Relaxed crystal structures

Li6MoN4 (P42/nmc), relaxed in r2SCAN:
{"group": "P4_2/nmc", "origin": 2, "cell": {"a": 6.631, "c": 4.881}, "sites": [["Li", "4d", 0.25, 0.25, 0.17], ["Li", "8f", 0.5363, 0.4637, 0.25], ["Mo", "2a", 0.75, 0.25, 0.75], ["N", "8g", 0.25, 0.5086, 0.4486]]}

Li2HfN2 (P-3m1), relaxed in HSE06:
{"group": "P-3m1", "cell": {"a": 3.242, "c": 5.414}, "sites": [["Hf", "1a", 0, 0, 0], ["N", "2d", "1/3", "2/3", 0.2214], ["Li", "2d", "1/3", "2/3", 0.6161]]}

Li2ThN2 (P-3), relaxed in r2SCAN:
{"group": "P-3", "cell": {"a": 6.407, "c": 5.5}, "sites": [["Th", "1a", 0, 0, 0], ["Th", "2d", "1/3", "2/3", -0.0273], ["N", "6g", 0.3303, -0.0116, 0.2281], ["Li", "6g", 0.3661, 0.0549, 0.5889]]}

Li3YN2 (P-3m1), relaxed in r2SCAN:
{"group": "P-3m1", "cell": {"a": 3.469, "c": 5.673}, "sites": [["Y", "1a", 0, 0, 0], ["N", "2d", "1/3", "2/3", 0.2567], ["Li", "2d", "1/3", "2/3", 0.6404], ["Li", "1b", 0, 0, 0.5]]}

Li10Hf2MoN8 (C2/m), relaxed in r2SCAN:
{"group": "C2/m", "cell": {"a": 11.391, "b": 6.62, "c": 11.657, "beta": 110.02}, "sites": [["Hf", "2a", 0, 0, 0], ["Hf", "2b", 0, 0.5, 0], ["Hf", "4e", 0.25, 0.25, 0], ["N", "4i", 0.8731, 0, 0.1099], ["N", "4i", 0.3698, 0, 0.1075], ["N", "8j", 0.1212, 0.2488, 0.108], ["Li", "4i", 0.231, 0, 0.1826], ["Li", "4i", 0.7371, 0, 0.1927], ["Li", "8j", 0.4806, 0.2409, 0.1872], ["Li", "4i", 0.9848, 0, 0.3233], ["Li", "4i", 0.4279, 0, 0.3075], ["Li", "8j", 0.1877, 0.2239, 0.3063], ["Mo", "4i", 0.6543, 0, 0.4421], ["N", "4i", 0.7783, 0, 0.372], ["N", "8j", 0.552, 0.2229, 0.379], ["N", "4i", 0.3015, 0, 0.3872], ["Li", "8j", 0.3974, 0.2778, 0.4343]]}

Li10Hf2MoN8 (P21/m), relaxed in r2SCAN:
{"group": "P2_1/m", "cell": {"a": 5.674, "b": 6.644, "c": 11.183, "beta": 99.48}, "sites": [["Hf", "2e", 0.0065, 0.25, -0.0089], ["Hf", "2b", 0.5, 0, 0], ["N", "2e", 0.3721, 0.25, 0.1062], ["N", "2e", 0.361, 0.75, 0.1065], ["N", "4f", 0.8675, -0.0064, 0.1092], ["Li", "2e", 0.7613, 0.25, 0.1843], ["Li", "2e", 0.6912, 0.75, 0.1921], ["Li", "4f", 0.2276, 0.0026, 0.1869], ["Li", "2e", 0.4583, 0.25, 0.2892], ["Li", "2e", 0.4028, 0.75, 0.3439], ["Li", "4f", 0.9344, 0.9648, 0.3087], ["Mo", "2e", 0.1456, 0.25, 0.437], ["N", "2e", 0.8234, 0.25, 0.3667], ["N", "4f", 0.2857, 0.0288, 0.3758], ["N", "2e", 0.7695, 0.75, 0.3932], ["Li", "4f", 0.6475, 0.0415, 0.4405]]}

Li10Hf2MoN8 (P21/m), relaxed in HSE06:
{"group": "P2_1/m", "cell": {"a": 5.668, "b": 6.639, "c": 11.149, "beta": 99.52}, "sites": [["Hf", "2e", 0.0066, 0.25, -0.0091], ["Hf", "2b", 0.5, 0, 0], ["N", "2e", 0.3719, 0.25, 0.1062], ["N", "2e", 0.3613, 0.75, 0.1066], ["N", "4f", 0.8675, -0.0064, 0.1093], ["Li", "2e", 0.7622, 0.25, 0.1847], ["Li", "2e", 0.6911, 0.75, 0.1927], ["Li", "4f", 0.2277, 0.0028, 0.1873], ["Li", "2e", 0.4589, 0.25, 0.289], ["Li", "2e", 0.4026, 0.75, 0.3448], ["Li", "4f", 0.9343, 0.9648, 0.3088], ["Mo", "2e", 0.1464, 0.25, 0.4368], ["N", "2e", 0.8257, 0.25, 0.3674], ["N", "4f", 0.2855, 0.0298, 0.3762], ["N", "2e", 0.7697, 0.75, 0.3941], ["Li", "4f", 0.6477, 0.0416, 0.4404]]}

Li6MoN4 (P42/nmc), relaxed in HSE06:
{"group": "P4_2/nmc", "origin": 2, "cell": {"a": 6.608, "c": 4.875}, "sites": [["Li", "4d", 0.25, 0.25, 0.1682], ["Li", "8f", 0.5364, 0.4636, 0.25], ["Mo", "2a", 0.75, 0.25, 0.75], ["N", "8g", 0.25, 0.5098, 0.4478]]}

Li10Hf2MoN8 (P21/m), relaxed in r2SCAN:
{"group": "P2_1/m", "cell": {"a": 5.747, "b": 6.566, "c": 11.108, "beta": 99.71}, "sites": [["Hf", "2e", -0.0024, 0.25, -0.0071], ["Hf", "2b", 0.5, 0, 0], ["N", "2e", 0.3674, 0.25, 0.0993], ["N", "2e", 0.3692, 0.75, 0.113], ["N", "4f", 0.8684, 0.0005, 0.11], ["Li", "2e", 0.7163, 0.25, 0.1907], ["Li", "2e", 0.7139, 0.75, 0.1848], ["Li", "4f", 0.2459, 0.0291, 0.1931], ["Li", "2e", 0.1484, 0.75, 0.4341], ["Li", "2e", 0.4241, 0.75, 0.3083], ["Li", "4f", 0.9325, 0.9842, 0.2989], ["Mo", "2e", 0.1721, 0.25, 0.4374], ["N", "2e", 0.8519, 0.25, 0.3799], ["N", "4f", 0.2823, 0.0082, 0.3807], ["N", "2e", 0.7812, 0.75, 0.3891], ["Li", "4f", 0.6263, 0.0375, 0.4165]]}

Li10Hf2MoN8 (P21), relaxed in r2SCAN:
{"group": "P2_1", "cell": {"a": 5.717, "b": 6.588, "c": 11.189, "beta": 100.31}, "sites": [["Hf", "2a", 0.0022, 0.25, -0.0059], ["Hf", "2a", 0.4972, -0.001, 0.004], ["N", "2a", 0.3751, 0.2465, 0.1074], ["N", "2a", 0.3688, 0.7524, 0.1096], ["N", "2a", 0.867, -0.004, 0.1081], ["N", "2a", 0.8715, 0.5026, 0.107], ["Li", "2a", 0.7552, 0.2517, 0.184], ["Li", "2a", 0.7169, 0.7485, 0.1858], ["Li", "2a", 0.2125, 0.0064, 0.19], ["Li", "2a", 0.2458, 0.4922, 0.1879], ["Li", "2a", 0.4833, 0.219, 0.3037], ["Li", "2a", 0.449, 0.7728, 0.3216], ["Li", "2a", 0.9094, 0.9817, 0.3198], ["Li", "2a", 0.9323, 0.5203, 0.2977], ["Li", "2a", 0.1791, 0.7216, 0.446], ["Li", "2a", 0.6317, 0.4792, 0.4336], ["Mo", "2a", 0.16, 0.2582, 0.437], ["N", "2a", 0.8359, 0.2608, 0.3739], ["N", "2a", 0.2719, 0.0192, 0.3788], ["N", "2a", 0.2911, 0.478, 0.3675], ["N", "2a", 0.7965, 0.7386, 0.3925]]}
